Relaxed point defects in KScZnSeS2 (Cmc21)

Each is one defect in a periodic cell, named by the atoms that it adds and removes. Nearby atoms may have rearranged, and its site needn't be the most stable one. Unless it was free, the lattice is the bulk crystal's, which may come from another functional.

P in place of one S atom (K10PS19Sc10Se10Zn10, charge +1), relaxed in HSE06:
60
Lattice="0 0 10.1652 -9.6634 -7.1566 0 9.6634 -7.1566 0" pbc="T T T"
Sc 1.922 -7.142 0.039
Sc 5.783 -6.923 0.091
Se 2.014 -1.786 0.356
Se -3.827 -8.987 0.474
Se 0.034 -9.004 0.514
Se 4.021 -8.942 0.544
Se -1.455 -1.371 1.041
P -0.241 -13.964 2.255
K 1.971 -10.862 2.492
Zn -7.76 -7.847 2.506
Zn -3.867 -7.704 2.514
S -5.853 -6.384 2.467
S -1.938 -6.332 2.516
K -1.939 -10.867 2.558
Zn -0.025 -7.728 2.554
Zn 3.814 -7.716 2.595
S 1.898 -6.35 2.562
S 5.591 -6.169 2.592
K 3.81 -3.64 2.564
K 0.04 -3.776 2.694
K -3.873 -3.746 2.665
Zn 7.351 -7.449 3.071
S -3.858 -8.852 4.505
S 1.962 -1.797 4.544
S -0.02 -8.854 4.56
S 3.808 -8.849 4.6
S -2.103 -1.769 4.748
Sc -5.792 -7.242 4.998
Sc -1.945 -7.2 5.065
Sc 1.879 -7.204 5.112
Sc -0.019 -0.228 5.061
Sc 5.65 -7.232 5.33
Se 1.831 -12.584 5.382
Se -1.959 -12.593 5.516
Se -3.897 -5.356 5.554
Se -0.023 -5.341 5.615
Se 3.818 -5.349 5.687
K -0.011 -10.579 7.51
S -5.774 -7.982 7.535
Zn -7.667 -6.604 7.472
K -3.848 -10.585 7.614
K 3.869 -10.584 7.551
S -1.93 -7.985 7.599
Zn -3.85 -6.601 7.609
Zn 7.728 -6.605 7.605
S 0.017 -0.852 7.579
S 1.928 -7.999 7.663
Zn 0 -6.618 7.651
Zn 3.817 -6.597 7.739
K -1.941 -3.494 7.659
K 1.941 -3.459 7.672
S 5.795 -7.974 7.792
S 2.077 -12.528 9.443
S -1.887 -12.564 9.549
S -3.813 -5.464 9.61
S 0.025 -5.49 9.656
S 3.846 -5.428 9.709
Sc 0.214 -14.073 9.871
Sc -5.726 -7.141 10.104
Sc -1.918 -7.131 10.148

P in place of one S atom (K10PS19Sc10Se10Zn10, atomic moments summing to 0.5 μB), relaxed in HSE06:
60
Lattice="0 0 10.1652 -9.6634 -7.1566 0 9.6634 -7.1566 0" pbc="T T T"
Se -3.857 -8.97 0.493
Se 0.004 -8.985 0.507
Se 3.871 -8.968 0.498
Se -1.914 -1.774 0.542
Se 1.933 -1.792 0.513
P -0.004 -13.583 2.512
Zn -3.844 -7.699 2.54
Zn 0.001 -7.695 2.541
Zn 3.845 -7.701 2.545
S -5.752 -6.312 2.513
S -1.922 -6.314 2.511
S 1.924 -6.315 2.517
S 5.741 -6.296 2.531
K -1.967 -10.845 2.57
K 1.973 -10.845 2.559
Zn -7.684 -7.675 2.573
Zn 7.657 -7.652 2.594
K -3.852 -3.688 2.589
K 0 -3.678 2.592
K 3.851 -3.681 2.591
S -3.846 -8.828 4.546
S 0.002 -8.824 4.546
S 3.85 -8.829 4.55
S -1.979 -1.692 4.57
S 1.978 -1.712 4.559
Sc -5.786 -7.199 5.063
Sc -1.925 -7.179 5.063
Sc 1.929 -7.182 5.069
Sc 5.777 -7.19 5.087
Sc 0.006 -0.094 5.064
Se 1.923 -12.505 5.548
Se -1.922 -12.512 5.561
Se -3.866 -5.34 5.583
Se 0.002 -5.334 5.587
Se 3.858 -5.331 5.593
K -3.861 -10.612 7.648
K 0.003 -10.612 7.635
K 3.865 -10.611 7.642
S -5.786 -7.991 7.596
S -1.927 -7.994 7.593
S 1.929 -7.995 7.6
S 5.79 -7.99 7.616
Zn -7.723 -6.624 7.598
Zn -3.856 -6.616 7.624
Zn 0.002 -6.617 7.624
Zn 3.857 -6.617 7.63
Zn 7.729 -6.622 7.611
S 0.004 -0.848 7.605
K -1.933 -3.456 7.682
K 1.937 -3.453 7.674
S -1.946 -12.618 9.595
S 1.956 -12.622 9.586
S -3.852 -5.485 9.627
S 0.004 -5.485 9.627
S 3.857 -5.484 9.63
Sc 0.014 -14.234 10.091
Sc -5.787 -7.12 10.147
Sc -1.922 -7.128 10.145
Sc 1.928 -7.13 10.152
Sc 5.797 -7.105 10.158
